Relaxed surfaces of Ag3Zn2Hg2 (I4/mmm)

Miller indices refer to the conventional cell with roughly a = 3.1 Å, c = 24.9 Å. A slab's termination, or an adsorbate's site, needn't be the most stable one. Unless it was free, the lattice is the bulk crystal's, which may come from another functional.

A (001) slab (3 Ag, 2 Hg and 2 Zn atoms), relaxed in r2SCAN:
7
Lattice="3.1119 0 0 0 3.1119 0 0 0 24.9546" pbc="T T F"
Hg 0 0 7.099
Ag 1.556 1.556 9.3
Zn 0 0 10.874
Ag 1.556 1.556 12.477
Zn 0 0 14.081
Ag 1.556 1.556 15.654
Hg 0 0 17.855

A (107) slab (15 Ag, 10 Hg and 10 Zn atoms), relaxed in r2SCAN:
35
Lattice="3.1119 0 0 -1.556 16.886 0 0 0 24.5556" pbc="T T F"
Hg 1.586 4.545 6.697
Hg 1.566 7.546 7.08
Ag 0.014 2.07 7.192
Zn 0.011 16.814 7.344
Ag 1.565 14.63 7.472
Zn 0.007 12.477 7.797
Ag 1.56 10.315 7.863
Hg 1.566 3.055 9.634
Zn 0.009 15.056 9.633
Ag 0.012 0.424 9.675
Hg -0.005 5.789 9.812
Ag 1.553 8.277 10.029
Zn 0.002 10.543 10.04
Ag 1.561 12.862 10.126
Ag 1.562 15.296 11.908
Hg 1.572 0.996 12.208
Zn -0.004 8.617 12.206
Hg -0.016 3.847 12.347
Ag 1.556 10.864 12.278
Zn 0.004 13.112 12.349
Ag 1.55 6.433 12.648
Ag 1.551 8.866 14.429
Zn -0.002 11.185 14.516
Ag 1.559 13.452 14.527
Hg 0.005 15.94 14.743
Hg -0.01 1.788 14.922
Ag 1.544 4.418 14.881
Zn -0.009 6.673 14.922
Ag 1.552 11.413 16.693
Zn -0.007 9.252 16.758
Ag 1.547 7.099 17.084
Zn -0.011 4.914 17.212
Ag 1.542 2.772 17.364
Hg 1.546 14.182 17.476
Hg 3.082 0.298 17.858

A (105) slab (15 Ag, 10 Hg and 10 Zn atoms), relaxed in r2SCAN with the first 15 atoms held:
35
Lattice="3.1119 0 0 -1.556 15.0676 0 0 0 29.3626" pbc="T T F"
Ag 1.556 8.64 12.016
Zn 0 6.479 12.53
Ag 1.556 4.304 13.035
Hg 0 1.711 13.289
Hg 0 13.963 13.409
Ag 1.556 11.371 13.662
Zn 0 9.195 14.167
Ag 1.556 7.034 14.681
Zn 0 4.872 15.195
Ag 1.556 2.697 15.7
Hg 0 0.104 15.954
Hg 0 12.357 16.074
Ag 1.556 9.764 16.327
Zn 0 7.588 16.833
Ag 1.556 5.427 17.346
Hg 0.001 4.501 7.499
Zn 0 9.095 7.794
Ag 1.556 6.94 7.944
Ag 1.556 10.415 9.427
Zn 0 7.658 10.048
Hg -0.005 2.928 10.234
Hg 1.55 0.267 10.382
Ag 1.554 5.452 10.484
Ag 1.555 12.939 10.897
Zn 0 10.852 11.51
Zn 0 3.215 17.853
Ag 1.557 1.128 18.466
Ag 1.558 8.615 18.879
Hg 1.562 13.801 18.98
Hg 0.005 11.139 19.129
Zn 0 6.41 19.314
Ag 1.556 3.653 19.936
Ag 1.556 7.127 21.419
Zn 0 4.972 21.569
Hg -0.001 9.567 21.863

A (101) slab (12 Ag, 8 Hg and 8 Zn atoms), relaxed in r2SCAN with the first 10 atoms held:
28
Lattice="3.1119 0 0 -1.556 12.9972 0 0 0 27.1378" pbc="T T F"
Ag 1.556 9.087 11.642
Ag 1.556 12.252 12.024
Ag 0 2.42 12.406
Hg 0 6.826 12.937
Zn 0 10.492 13.379
Zn 1.556 0.643 13.759
Hg 1.556 4.308 14.201
Ag 1.556 8.715 14.732
Ag 1.556 11.88 15.114
Ag 0 2.047 15.495
Hg 1.556 4.313 7.499
Zn 0 11.039 7.703
Ag 1.556 9.158 8.768
Ag 1.556 12.827 8.86
Hg 0 6.776 9.188
Ag 0 2.704 9.385
Zn 0 10.852 10.33
Zn 1.556 0.994 10.679
Hg 1.556 4.753 11.032
Hg 0 6.382 16.106
Zn 0 10.14 16.459
Zn 1.556 0.282 16.808
Ag 1.556 8.431 17.753
Hg 1.556 4.359 17.95
Ag 1.556 11.304 18.278
Ag 0 1.976 18.37
Zn 1.556 0.096 19.435
Hg 0 6.821 19.639
